Relaxed point defects in MgLi2Nb4O8 (P2/m)

Each is one defect in a periodic cell, named by the atoms that it adds and removes. Nearby atoms may have rearranged, and its site needn't be the most stable one. Unless it was free, the lattice is the bulk crystal's, which may come from another functional.

Nb in place of one O atom (Li12Mg6Nb25O47, charge +4, atomic moments summing to 0.9 μB), loosely relaxed in r2SCAN:
90
Lattice="-10.0376 0 0.0295 -5.0188 8.7523 0.0148 0.085 0 -10.5211" pbc="T T T"
Mg -0.263 0.047 -10.514
Mg -4.665 0.072 -10.48
Mg -9.968 2.929 -10.478
Mg -4.939 2.932 -10.492
Mg -9.725 5.799 -10.472
Mg -5.202 5.787 -10.502
Nb -12.512 7.425 -10.353
O -3.349 5.872 -9.276
O -10.685 7.303 -9.285
O -10.758 1.485 -9.19
O -5.687 1.453 -9.216
O -10.719 4.406 -9.202
O -5.749 4.374 -9.206
O -5.78 7.289 -9.211
O -3.297 0.012 -9.083
O -8.374 2.915 -9.113
O -3.348 2.929 -9.125
O -8.333 5.856 -9.073
Nb -6.602 0.032 -7.861
Nb -11.653 2.935 -7.853
Nb -6.637 2.922 -7.873
Nb -1.609 0.014 -7.845
Nb -9.127 1.479 -7.81
Nb -4.102 1.489 -7.784
Nb -9.124 4.379 -7.777
Nb -4.111 4.39 -7.832
Nb -11.633 5.835 -7.849
Nb -6.639 5.844 -7.832
Nb -14.149 7.325 -7.82
Nb -9.112 7.313 -7.762
O -3.267 0.014 -6.473
O -10.801 1.477 -6.5
O -5.804 1.492 -6.506
O -8.283 2.91 -6.484
O -3.259 2.959 -6.504
O -10.828 4.386 -6.501
O -5.789 4.388 -6.523
O -8.295 5.846 -6.46
O -13.288 5.862 -6.502
O -10.842 7.293 -6.499
O -5.79 7.312 -6.514
O -13.288 8.75 -6.498
Li -9.987 0.012 -5.234
Li -4.995 0.025 -5.221
Li -7.493 1.471 -5.225
Li -2.472 1.488 -5.237
Li -10.005 2.931 -5.209
Li -4.995 2.933 -5.232
Li -7.503 4.375 -5.221
Li -2.478 4.392 -5.237
Li -10.017 5.845 -5.203
Li -4.977 5.851 -5.249
Li -12.519 7.308 -5.211
Li -7.496 7.307 -5.224
O -1.681 0.015 -4.002
O -6.71 2.912 -3.952
O -1.685 2.953 -3.969
O -6.704 5.848 -3.985
O -6.716 0.013 -3.935
O -9.183 1.48 -3.928
O -4.184 1.48 -3.942
O -9.203 4.384 -3.92
O -4.16 4.393 -3.945
O -11.732 5.856 -3.917
O -9.213 7.306 -3.94
O -4.157 7.307 -3.947
Nb -0.853 1.481 -2.683
Nb -5.867 4.38 -2.669
Nb -5.874 7.304 -2.682
Nb -8.377 0.027 -2.588
Nb -3.343 0.016 -2.639
Nb -5.865 1.476 -2.627
Nb -8.355 2.928 -2.569
Nb -3.335 2.937 -2.592
Nb -10.886 4.39 -2.606
Nb -8.359 5.846 -2.613
Nb -3.351 5.837 -2.594
Nb -10.883 7.306 -2.616
O -1.668 0.004 -1.399
O -6.666 5.857 -1.373
O -4.223 1.486 -1.258
O -11.643 2.925 -1.314
O -6.621 2.938 -1.328
O -6.656 0.009 -1.161
O -9.301 1.448 -1.215
O -9.247 4.38 -1.236
O -4.274 4.409 -1.243
O -11.666 5.901 -1.165
O -9.24 7.313 -1.239
O -4.28 7.326 -1.148

Nb in place of one O atom (Li12Mg6Nb25O47, charge -2, atomic moments summing to 2.6 μB), loosely relaxed in r2SCAN:
90
Lattice="-10.0376 0 0.0295 -5.0188 8.7523 0.0148 0.085 0 -10.5211" pbc="T T T"
Mg -9.951 -0.001 -10.477
Mg -4.94 0.001 -10.451
Mg -9.95 2.913 -10.477
Mg -4.938 2.915 -10.452
Mg -9.94 5.832 -10.481
Mg -4.92 5.834 -10.497
O -10.77 1.452 -9.27
O -10.759 4.369 -9.272
O -5.71 4.408 -9.286
O -10.732 7.253 -9.266
O -5.739 7.288 -9.287
O -5.722 1.458 -9.19
O -8.417 2.905 -9.169
O -3.352 2.945 -9.184
O -8.374 5.816 -9.182
O -3.353 5.842 -9.196
O -8.372 8.712 -9.168
O -13.432 8.751 -9.156
Nb -9.142 1.45 -7.854
Nb -1.632 2.911 -7.932
Nb -4.12 4.376 -7.867
Nb -11.676 5.825 -7.904
Nb -6.66 5.832 -7.918
Nb -9.141 7.283 -7.85
Nb -4.13 7.286 -7.856
Nb -6.653 8.744 -7.918
Nb -4.104 1.454 -7.772
Nb -6.65 2.923 -7.845
Nb -9.149 4.373 -7.84
Nb -11.663 8.749 -7.829
O -0.793 1.451 -6.542
O -8.399 2.95 -6.468
O -3.181 2.976 -6.499
O -10.841 4.373 -6.512
O -5.808 4.485 -6.512
O -13.322 5.827 -6.475
O -8.306 5.831 -6.49
O -10.828 7.177 -6.497
O -5.822 7.286 -6.527
O -13.415 8.7 -6.456
O -8.204 8.68 -6.481
Nb -5.831 1.469 -5.62
Li -8.207 1.426 -5.377
Li -4.588 3.539 -5.414
Li -9.637 8.138 -5.402
Li -2.511 1.452 -5.288
Li -10.109 2.971 -5.287
Li -7.459 4.338 -5.289
Li -12.378 4.46 -5.27
Li -9.972 5.706 -5.281
Li -4.968 5.967 -5.292
Li -7.39 7.211 -5.286
Li -12.476 7.324 -5.275
Li -5.123 8.683 -5.308
O -1.644 0.001 -3.988
O -4.103 1.466 -3.954
O -11.681 2.927 -3.958
O -6.673 2.935 -3.974
O -11.671 5.838 -3.964
O -6.65 5.837 -3.98
O -11.697 8.749 -3.963
O -9.184 1.465 -3.901
O -9.136 4.374 -3.938
O -4.088 4.42 -3.93
O -14.158 7.301 -3.923
O -9.106 7.256 -3.921
Nb -5.813 4.381 -2.651
Nb -5.813 7.292 -2.652
Nb -8.309 0.002 -2.565
Nb -10.847 1.462 -2.629
Nb -5.815 1.461 -2.634
Nb -8.303 2.921 -2.565
Nb -3.285 2.924 -2.58
Nb -10.83 4.381 -2.638
Nb -13.313 5.85 -2.555
Nb -8.293 5.825 -2.57
Nb -10.83 7.292 -2.641
Nb -8.306 8.75 -2.569
O -11.597 2.925 -1.309
O -6.572 2.926 -1.319
O -11.589 5.84 -1.313
O -6.571 5.836 -1.327
O -11.592 8.749 -1.308
O -6.58 8.751 -1.325
O -9.232 1.461 -1.222
O -4.208 1.46 -1.231
O -9.221 4.376 -1.227
O -4.2 4.387 -1.244
O -9.222 7.291 -1.229
O -4.203 7.298 -1.241

O in place of one Li atom (Li11Mg6Nb24O49, charge -1), loosely relaxed in r2SCAN:
90
Lattice="-10.0376 0 0.0295 -5.0188 8.7523 0.0148 0.085 0 -10.5211" pbc="T T T"
Mg -4.922 2.898 -10.489
Mg -9.94 5.81 -10.476
Mg -4.918 5.819 -10.491
Mg -9.948 8.73 -10.474
O -10.767 1.436 -9.344
O -5.749 1.438 -9.256
O -10.773 4.373 -9.275
O -5.752 4.353 -9.252
O -5.751 7.26 -9.281
O -8.384 2.898 -9.179
O -3.408 2.919 -9.187
O -8.4 5.807 -9.155
O -3.385 5.826 -9.153
O -10.769 7.267 -9.234
O -13.404 8.721 -9.164
O -8.418 8.717 -9.171
Nb -1.671 2.92 -8.013
Nb -6.679 8.723 -7.977
Nb -9.164 1.431 -7.88
Nb -6.671 2.893 -7.897
Nb -11.697 5.822 -7.88
Nb -6.678 5.804 -7.91
Nb -11.685 8.734 -7.891
Nb -4.145 1.441 -7.846
Nb -9.166 4.348 -7.84
Nb -4.154 4.37 -7.826
Nb -9.163 7.265 -7.818
Nb -4.151 7.293 -7.835
O -0.882 1.469 -6.867
O -5.873 7.259 -6.603
O -5.833 1.437 -6.529
O -8.333 2.879 -6.516
O -3.282 2.895 -6.539
O -10.866 4.338 -6.546
O -5.849 4.354 -6.521
O -8.32 5.798 -6.498
O -3.306 5.83 -6.501
O -10.854 7.272 -6.507
O -13.305 8.748 -6.539
O -8.299 8.733 -6.523
Li -7.538 1.379 -5.268
Li -2.43 1.393 -5.347
Li -9.959 2.966 -5.313
Li -2.481 4.383 -5.274
Li -4.975 5.964 -5.252
Li -7.414 7.284 -5.279
Li -4.959 2.904 -5.233
Li -7.467 4.349 -5.232
Li -9.998 5.833 -5.233
Li -12.594 7.34 -5.211
Li -9.975 8.735 -5.22
O -10.705 1.378 -4.734
O -6.64 5.782 -3.959
O -4.077 1.432 -3.941
O -6.591 2.919 -3.936
O -11.821 3.173 -3.891
O -9.113 4.336 -3.926
O -4.12 4.372 -3.918
O -11.66 5.851 -3.937
O -14.105 7.244 -3.866
O -9.15 7.247 -3.91
O -6.856 8.454 -3.867
O -11.62 8.716 -3.923
O -8.737 1.473 -3.767
Nb -10.77 1.404 -2.943
Nb -5.808 7.233 -2.654
Nb -5.753 1.439 -2.629
Nb -3.269 2.937 -2.568
Nb -10.837 4.403 -2.631
Nb -5.78 4.362 -2.63
Nb -8.294 5.79 -2.558
Nb -10.807 7.266 -2.614
Nb -8.19 2.904 -2.513
Nb -13.302 5.824 -2.53
Nb -13.238 8.726 -2.522
Nb -8.308 8.676 -2.534
O -11.549 2.894 -1.404
O -6.544 8.721 -1.408
O -9.183 1.442 -1.279
O -6.517 2.908 -1.282
O -11.573 5.821 -1.282
O -6.553 5.809 -1.305
O -11.553 8.725 -1.278
O -4.161 1.438 -1.212
O -9.212 4.339 -1.217
O -4.179 4.363 -1.211
O -9.21 7.254 -1.188
O -4.188 7.281 -1.231
Mg -10.034 2.878 -0.018
Mg -5.014 8.743 -0.033

O in place of one Li atom (Li11Mg6Nb24O49, charge -3), loosely relaxed in r2SCAN:
90
Lattice="-10.0376 0 0.0295 -5.0188 8.7523 0.0148 0.085 0 -10.5211" pbc="T T T"
O -5.759 7.297 -9.351
O -10.779 1.47 -9.266
O -5.764 1.463 -9.256
O -5.765 4.356 -9.288
O -8.402 0.01 -9.178
O -3.414 0.014 -9.19
O -3.4 2.925 -9.171
O -10.78 4.374 -9.243
O -8.441 5.813 -9.179
O -3.383 5.836 -9.196
O -10.777 7.291 -9.242
O -8.417 2.901 -9.145
Nb -1.673 0.007 -7.992
Nb -6.7 5.816 -8.002
Nb -6.688 2.91 -7.904
Nb -1.673 2.93 -7.934
Nb -4.162 4.39 -7.855
Nb -11.702 5.836 -7.892
Nb -4.164 7.299 -7.893
Nb -11.692 8.751 -7.9
Nb -9.185 1.441 -7.823
Nb -4.161 1.467 -7.839
Nb -9.183 4.363 -7.82
Nb -9.174 7.294 -7.835
O -5.92 7.249 -6.85
O -0.869 1.479 -6.624
O -5.864 4.39 -6.582
O -5.851 1.458 -6.536
O -8.335 2.898 -6.502
O -3.314 2.928 -6.525
O -10.879 4.378 -6.526
O -8.316 5.829 -6.545
O -3.322 5.852 -6.542
O -10.865 7.293 -6.529
O -13.31 8.735 -6.548
O -8.31 8.751 -6.534
Li -2.412 1.484 -5.295
Li -12.522 7.374 -5.255
Li -7.398 7.396 -5.25
Li -4.954 0.018 -5.182
Li -7.57 1.393 -5.194
Li -9.993 2.775 -5.192
Li -4.987 2.922 -5.196
Li -12.482 4.395 -5.172
Li -7.503 4.356 -5.232
Li -9.966 5.831 -5.175
Li -4.901 5.88 -5.226
O -5.633 7.49 -4.726
O -6.598 0.039 -3.973
O -6.65 2.904 -3.979
O -11.662 2.97 -3.967
O -4.092 4.384 -3.972
O -6.8 5.6 -3.975
O -9.128 7.314 -3.954
O -1.897 0.328 -3.919
O -9.091 1.512 -3.904
O -4.162 1.512 -3.947
O -9.139 4.366 -3.944
O -11.591 5.81 -3.948
O -13.702 7.24 -3.811
Nb -5.758 7.344 -2.924
Nb -10.826 1.489 -2.658
Nb -5.805 4.385 -2.662
Nb -8.251 0.008 -2.573
Nb -3.304 0.046 -2.558
Nb -5.803 1.48 -2.63
Nb -8.286 2.933 -2.56
Nb -3.276 2.944 -2.577
Nb -10.794 4.38 -2.619
Nb -8.282 5.84 -2.577
Nb -10.796 7.305 -2.618
Nb -13.243 5.824 -2.518
O -1.529 0.007 -1.396
O -6.552 5.86 -1.371
O -6.557 0.019 -1.286
O -11.574 2.927 -1.287
O -6.568 2.94 -1.297
O -11.545 5.831 -1.261
O -4.194 7.307 -1.27
O -9.202 1.479 -1.216
O -4.207 1.489 -1.188
O -9.195 4.38 -1.183
O -4.192 4.378 -1.213
O -9.208 7.302 -1.187
Mg -5.029 5.869 -0.071
Mg -5.022 8.742 -0.069
Mg -5.027 0.007 0.005
Mg -10.024 2.913 0.014
Mg -5.021 2.933 0.002
Mg -10.026 5.836 0.017

O in place of one Li atom (Li11Mg6Nb24O49, charge -2, atomic moments summing to 0.8 μB), loosely relaxed in r2SCAN:
90
Lattice="-10.0376 0 0.0295 -5.0188 8.7523 0.0148 0.085 0 -10.5211" pbc="T T T"
O -5.756 7.302 -9.362
O -10.777 1.48 -9.27
O -5.759 1.47 -9.254
O -5.763 4.365 -9.291
O -8.395 0.018 -9.183
O -3.409 0.022 -9.191
O -3.394 2.933 -9.172
O -10.779 4.384 -9.24
O -8.435 5.821 -9.181
O -3.377 5.843 -9.198
O -10.773 7.297 -9.242
O -8.413 2.912 -9.142
Nb -1.667 0.018 -7.996
Nb -6.698 5.827 -8.001
Nb -6.673 0.007 -7.911
Nb -6.684 2.919 -7.9
Nb -1.669 2.938 -7.93
Nb -4.157 4.398 -7.857
Nb -11.701 5.847 -7.888
Nb -4.159 7.311 -7.897
Nb -9.18 1.447 -7.824
Nb -4.155 1.476 -7.837
Nb -9.179 4.376 -7.816
Nb -9.167 7.299 -7.835
O -5.911 7.273 -6.86
O -0.864 1.485 -6.622
O -5.858 4.403 -6.57
O -3.288 0.005 -6.544
O -5.847 1.466 -6.527
O -8.331 2.907 -6.492
O -3.312 2.937 -6.52
O -10.875 4.386 -6.516
O -8.308 5.842 -6.531
O -3.322 5.86 -6.536
O -10.859 7.3 -6.523
O -13.311 8.742 -6.544
Li -2.398 1.464 -5.294
Li -7.508 4.349 -5.25
Li -4.927 5.794 -5.29
Li -12.553 7.37 -5.253
Li -7.439 7.362 -5.304
Li -4.959 0.013 -5.212
Li -7.572 1.396 -5.216
Li -9.99 2.781 -5.216
Li -4.979 2.91 -5.223
Li -12.484 4.394 -5.198
Li -9.974 5.835 -5.2
O -5.685 7.37 -4.742
O -6.607 0.032 -3.957
O -6.648 2.897 -3.963
O -11.664 2.964 -3.957
O -4.096 4.39 -3.957
O -1.852 0.298 -3.901
O -9.093 1.507 -3.891
O -4.148 1.499 -3.934
O -9.145 4.367 -3.924
O -6.82 5.566 -3.93
O -11.612 5.819 -3.933
O -9.117 7.311 -3.941
O -13.747 7.268 -3.776
Nb -5.755 7.342 -2.943
Nb -5.817 4.362 -2.654
Nb -8.239 0.016 -2.551
Nb -3.296 0.052 -2.558
Nb -10.831 1.502 -2.648
Nb -5.804 1.479 -2.631
Nb -8.286 2.924 -2.552
Nb -3.274 2.942 -2.578
Nb -10.8 4.377 -2.619
Nb -8.291 5.823 -2.565
Nb -10.789 7.302 -2.619
Nb -13.238 5.832 -2.511
O -1.531 0.015 -1.41
O -6.54 5.863 -1.405
O -6.546 0.018 -1.288
O -11.579 2.932 -1.288
O -6.563 2.932 -1.295
O -11.549 5.833 -1.27
O -4.181 7.306 -1.283
O -9.21 1.472 -1.216
O -4.202 1.487 -1.203
O -9.202 4.382 -1.188
O -4.193 4.387 -1.225
O -9.2 7.305 -1.196
Mg -5.023 5.867 -0.057
Mg -5.023 8.747 -0.055
Mg -5.022 0.01 0.015
Mg -10.027 2.922 0.029
Mg -5.015 2.932 0.013
Mg -10.032 5.842 0.028

O in place of one Mg atom (Li12Mg5Nb24O49, charge -2), loosely relaxed in r2SCAN:
90
Lattice="-10.0376 0 0.0295 -5.0188 8.7523 0.0148 0.085 0 -10.5211" pbc="T T T"
Mg -5.056 5.907 -10.417
O -5.758 1.454 -9.245
O -0.795 1.504 -9.175
O -10.784 4.364 -9.221
O -5.77 4.366 -9.222
O -10.777 7.275 -9.226
O -8.418 2.901 -9.144
O -3.402 2.921 -9.136
O -8.405 5.817 -9.132
O -3.4 5.787 -9.066
O -5.817 7.222 -9.13
O -8.419 8.745 -9.145
O -13.37 8.736 -9.039
Nb -6.692 2.902 -7.88
Nb -1.666 2.92 -7.882
Nb -11.703 5.826 -7.851
Nb -11.696 8.74 -7.852
Nb -6.67 8.748 -7.913
Nb -9.184 1.436 -7.823
Nb -4.152 1.451 -7.821
Nb -9.181 4.359 -7.808
Nb -4.167 4.366 -7.784
Nb -6.689 5.82 -7.841
Nb -9.167 7.285 -7.809
Nb -4.162 7.295 -7.816
O -5.847 1.451 -6.51
O -0.835 1.452 -6.536
O -8.335 2.898 -6.485
O -3.316 2.906 -6.478
O -10.867 4.376 -6.487
O -5.866 4.353 -6.488
O -8.34 5.823 -6.467
O -3.313 5.837 -6.466
O -10.856 7.287 -6.493
O -5.854 7.3 -6.5
O -13.346 8.747 -6.452
O -8.318 8.746 -6.491
Li -4.992 0.011 -5.26
Li 0.032 0.011 -5.261
Li -7.502 1.455 -5.25
Li -2.469 1.468 -5.275
Li -10.01 2.921 -5.26
Li -4.995 2.932 -5.245
Li -12.516 4.4 -5.223
Li -7.491 4.391 -5.242
Li -10.006 5.86 -5.24
Li -4.979 5.861 -5.212
Li -12.523 7.31 -5.197
Li -7.493 7.317 -5.25
O -6.67 0.034 -4.002
O -1.653 0.041 -4.047
O -9.147 1.5 -3.997
O -4.143 1.49 -4.01
O -11.689 2.947 -4.013
O -6.645 2.971 -4.015
O -9.123 4.426 -3.998
O -4.131 4.399 -3.984
O -11.664 5.865 -4.004
O -6.646 5.884 -3.984
O -9.153 7.317 -3.99
O -14.156 7.326 -3.882
Nb -3.32 0.036 -2.66
Nb -10.849 1.501 -2.68
Nb -5.826 1.495 -2.69
Nb -10.812 4.395 -2.691
Nb -5.8 4.42 -2.662
Nb -10.842 7.315 -2.662
Nb -8.325 0.097 -2.584
Nb -3.297 2.933 -2.634
Nb -8.298 2.982 -2.644
Nb -8.301 5.876 -2.609
Nb -5.851 7.379 -2.645
Nb -13.286 5.819 -2.547
O -1.695 0.079 -1.454
O -6.577 0.046 -1.359
O -9.175 1.622 -1.371
O -11.594 2.945 -1.353
O -6.577 2.957 -1.357
O -11.517 5.802 -1.352
O -4.22 1.478 -1.278
O -4.199 4.315 -1.267
O -9.208 4.402 -1.279
O -6.58 5.888 -1.33
O -9.235 7.319 -1.25
O -14.518 7.936 -1.098
O -13.672 6.775 -0.756
Mg -10.064 2.729 0.025
Mg -5.024 2.931 0.014
Mg -10.025 5.792 0.029
Mg -10.054 8.749 0.021

O in place of one Mg atom (Li12Mg5Nb24O49, charge -4), loosely relaxed in r2SCAN:
90
Lattice="-10.0376 0 0.0295 -5.0188 8.7523 0.0148 0.085 0 -10.5211" pbc="T T T"
O -5.749 1.458 -9.248
O -0.79 1.507 -9.172
O -10.773 4.366 -9.233
O -5.776 4.354 -9.186
O -10.756 7.279 -9.235
O -8.416 2.899 -9.144
O -3.398 2.927 -9.149
O -8.395 5.818 -9.14
O -3.403 5.828 -9.093
O -5.805 7.225 -9.095
O -8.401 8.747 -9.146
O -13.372 8.734 -9.038
Nb -1.642 0 -7.914
Nb -6.683 2.9 -7.879
Nb -1.661 2.927 -7.888
Nb -11.694 5.835 -7.868
Nb -6.674 5.812 -7.854
Nb -11.688 8.744 -7.862
Nb -9.177 1.439 -7.819
Nb -4.149 1.459 -7.83
Nb -9.172 4.36 -7.815
Nb -4.164 4.377 -7.803
Nb -9.159 7.285 -7.816
Nb -4.155 7.301 -7.793
O -3.299 0.001 -6.519
O -5.842 1.447 -6.523
O -0.829 1.462 -6.542
O -8.33 2.896 -6.494
O -3.312 2.917 -6.498
O -5.858 4.35 -6.497
O -10.861 4.382 -6.507
O -8.33 5.818 -6.484
O -3.301 5.839 -6.476
O -10.85 7.289 -6.511
O -5.848 7.294 -6.491
O -13.335 8.749 -6.448
Li -2.477 1.476 -5.27
Li -5.034 0.008 -5.248
Li -9.982 2.875 -5.227
Li -5.011 2.943 -5.215
Li -7.478 4.375 -5.216
Li -2.486 4.394 -5.24
Li -9.995 5.845 -5.233
Li -7.476 7.301 -5.226
Li -9.958 0.022 -5.1
Li -7.544 1.397 -5.143
Li -4.979 5.872 -5.131
Li -12.523 7.35 -5.113
O -1.695 0.05 -4.092
O -4.206 1.512 -4.066
O -1.661 2.92 -4.098
O -11.641 5.827 -4.057
O -9.165 7.285 -4.067
O -6.664 0.007 -4
O -9.161 1.483 -3.976
O -6.662 2.951 -4.018
O -9.097 4.371 -4.04
O -4.16 4.387 -4.017
O -6.648 5.852 -4.01
O -14.17 7.335 -3.763
Nb -3.398 0.056 -2.744
Nb -5.876 1.473 -2.693
Nb -0.841 1.48 -2.721
Nb -3.317 2.938 -2.657
Nb -10.775 4.336 -2.744
Nb -10.826 7.285 -2.696
Nb -8.304 2.91 -2.64
Nb -5.808 4.431 -2.643
Nb -13.216 5.787 -2.55
Nb -8.299 5.846 -2.638
Nb -5.945 7.422 -2.602
Nb -13.455 8.598 -2.149
O -1.928 0.179 -1.5
O -11.611 2.94 -1.37
O -11.371 5.689 -1.413
O -6.503 0.024 -1.317
O -4.258 1.498 -1.3
O -9.219 1.616 -1.316
O -6.591 2.948 -1.342
O -9.182 4.354 -1.293
O -6.629 5.867 -1.312
O -9.226 7.304 -1.276
O -4.194 4.347 -1.246
O -13.225 6.901 -0.964
O -4.976 8.031 -0.985
Mg -4.847 6.307 -0.071
Mg -4.972 0.009 -0.024
Mg -10.099 2.749 0.008
Mg -5.046 3.002 -0.004
Mg -9.973 5.786 -0.012

O in place of one Mg atom (Li12Mg5Nb24O49, charge -3, atomic moments summing to 0.9 μB), loosely relaxed in r2SCAN:
90
Lattice="-10.0376 0 0.0295 -5.0188 8.7523 0.0148 0.085 0 -10.5211" pbc="T T T"
O -5.751 1.459 -9.248
O -0.795 1.51 -9.171
O -10.778 4.369 -9.232
O -5.776 4.364 -9.2
O -10.763 7.281 -9.236
O -8.419 2.904 -9.143
O -3.401 2.928 -9.146
O -8.403 5.82 -9.137
O -3.411 5.825 -9.097
O -5.815 7.229 -9.106
O -8.406 8.749 -9.146
O -13.37 8.738 -9.037
Nb -1.649 0.001 -7.916
Nb -6.686 2.904 -7.879
Nb -1.666 2.927 -7.885
Nb -11.702 5.838 -7.866
Nb -6.681 5.817 -7.853
Nb -11.69 8.745 -7.858
Nb -9.179 1.441 -7.821
Nb -4.15 1.457 -7.825
Nb -9.178 4.363 -7.81
Nb -4.168 4.38 -7.802
Nb -9.163 7.29 -7.812
Nb -4.16 7.301 -7.8
O -3.298 0 -6.512
O -5.844 1.447 -6.516
O -0.829 1.461 -6.537
O -8.335 2.897 -6.487
O -3.314 2.917 -6.491
O -10.867 4.385 -6.503
O -5.861 4.353 -6.495
O -8.333 5.821 -6.477
O -3.31 5.841 -6.475
O -10.854 7.292 -6.504
O -5.852 7.296 -6.496
O -13.341 8.751 -6.447
Li -5.028 0.01 -5.256
Li -2.472 1.472 -5.274
Li -2.481 4.394 -5.258
Li -7.486 7.304 -5.251
Li -9.968 0.031 -5.157
Li -7.533 1.408 -5.18
Li -9.982 2.881 -5.232
Li -5.007 2.926 -5.233
Li -7.486 4.371 -5.229
Li -9.997 5.847 -5.244
Li -4.99 5.842 -5.195
Li -12.518 7.34 -5.158
O -1.676 0.044 -4.068
O -1.651 2.92 -4.068
O -6.677 0.017 -3.983
O -4.181 1.495 -4.036
O -6.663 2.943 -4.004
O -9.11 4.374 -4.015
O -4.148 4.382 -4.004
O -11.649 5.834 -4.043
O -6.65 5.85 -4.006
O -9.155 7.292 -4.039
O -9.139 1.46 -3.94
O -14.162 7.33 -3.812
Nb -3.363 0.036 -2.709
Nb -5.853 1.47 -2.686
Nb -0.833 1.481 -2.7
Nb -10.795 4.355 -2.721
Nb -5.808 4.417 -2.651
Nb -10.826 7.293 -2.69
Nb -8.307 2.929 -2.626
Nb -3.308 2.93 -2.647
Nb -13.25 5.796 -2.58
Nb -8.3 5.845 -2.628
Nb -5.908 7.381 -2.636
Nb -13.405 8.684 -2.312
O -1.832 0.108 -1.472
O -11.612 2.942 -1.354
O -11.442 5.744 -1.394
O -6.517 0.021 -1.331
O -4.237 1.485 -1.291
O -9.206 1.627 -1.318
O -6.584 2.943 -1.344
O -4.193 4.343 -1.263
O -9.2 4.374 -1.283
O -6.602 5.874 -1.319
O -9.226 7.302 -1.269
O -4.842 8.026 -0.983
O -13.334 6.913 -0.935
Mg -4.986 0.007 -0.008
Mg -10.09 2.771 0.026
Mg -5.038 2.987 0.006
Mg -9.999 5.799 0.005
Mg -4.932 6.216 -0.029

O in place of one Nb atom (Li12Mg6Nb23O49, charge -1), loosely relaxed in r2SCAN:
90
Lattice="-10.0376 0 0.0295 -5.0188 8.7523 0.0148 0.085 0 -10.5211" pbc="T T T"
Mg -6.477 -0.001 -9.736
O -5.811 1.843 -9.314
O -10.827 6.91 -9.298
O -8.435 0 -9.154
O -10.774 1.434 -9.214
O -10.74 4.261 -9.194
O -5.716 4.489 -9.212
O -5.756 7.314 -9.227
O -8.368 2.82 -9.095
O -3.37 2.951 -9.149
O -8.39 5.798 -9.132
O -3.348 5.931 -9.113
O -8.387 8.751 -9.109
O -5.544 0 -7.867
Nb -1.733 -0.001 -7.912
Nb -4.245 1.495 -7.865
Nb -1.67 2.867 -7.914
Nb -6.577 3.023 -7.868
Nb -11.597 5.729 -7.852
Nb -6.685 5.881 -7.9
Nb -9.263 7.257 -7.851
Nb -9.188 1.392 -7.778
Nb -9.121 4.312 -7.808
Nb -4.102 4.439 -7.824
Nb -4.169 7.358 -7.794
O -0.841 1.43 -6.569
O -5.812 4.501 -6.551
O -5.861 7.317 -6.557
O -8.442 -0.001 -6.455
O -8.297 2.857 -6.496
O -3.296 2.926 -6.538
O -10.836 4.249 -6.537
O -8.314 5.822 -6.525
O -13.315 5.895 -6.48
O -8.358 8.75 -6.492
O -5.82 1.856 -6.442
O -10.835 6.895 -6.426
Li -5.316 0.002 -5.689
Li -2.561 1.403 -5.257
Li -7.455 1.454 -5.29
Li -12.481 7.308 -5.282
Li 0.041 0.002 -5.243
Li -9.979 2.891 -5.213
Li -4.919 2.946 -5.199
Li -12.47 4.384 -5.215
Li -7.456 4.369 -5.226
Li -9.938 5.812 -5.18
Li -4.951 5.858 -5.23
Li -7.576 7.342 -5.243
O -6.646 0 -3.991
O -1.639 0 -4.015
O -9.126 1.46 -3.964
O -4.098 1.469 -3.957
O -11.652 2.92 -3.997
O -6.644 2.921 -3.978
O -9.114 4.357 -3.978
O -4.094 4.392 -3.997
O -11.662 5.831 -3.962
O -6.634 5.831 -4.011
O -14.142 7.291 -3.95
O -9.117 7.278 -3.941
Nb -10.821 1.455 -2.666
Nb -5.785 1.453 -2.657
Nb -10.81 4.373 -2.662
Nb -5.788 4.374 -2.678
Nb -5.801 7.294 -2.682
Nb -8.297 0 -2.603
Nb -8.28 2.908 -2.596
Nb -3.26 2.924 -2.636
Nb -13.299 5.838 -2.584
Nb -8.279 5.826 -2.619
Nb -10.803 7.297 -2.641
Nb -8.304 8.749 -2.579
O -6.55 2.928 -1.353
O -6.551 5.835 -1.351
O -6.615 0 -1.294
O -4.135 1.517 -1.341
O -11.573 2.915 -1.334
O -4.175 4.393 -1.252
O -11.57 5.824 -1.338
O -9.153 7.234 -1.324
O -6.564 8.751 -1.347
O -9.216 1.452 -1.233
O -9.195 4.357 -1.237
O -4.196 7.3 -1.248
Mg -4.899 2.881 -0.064
Mg -0.046 0 -0.014
Mg -10.012 2.903 0.022
Mg -4.989 5.848 0.006
Mg -9.918 5.871 -0.049
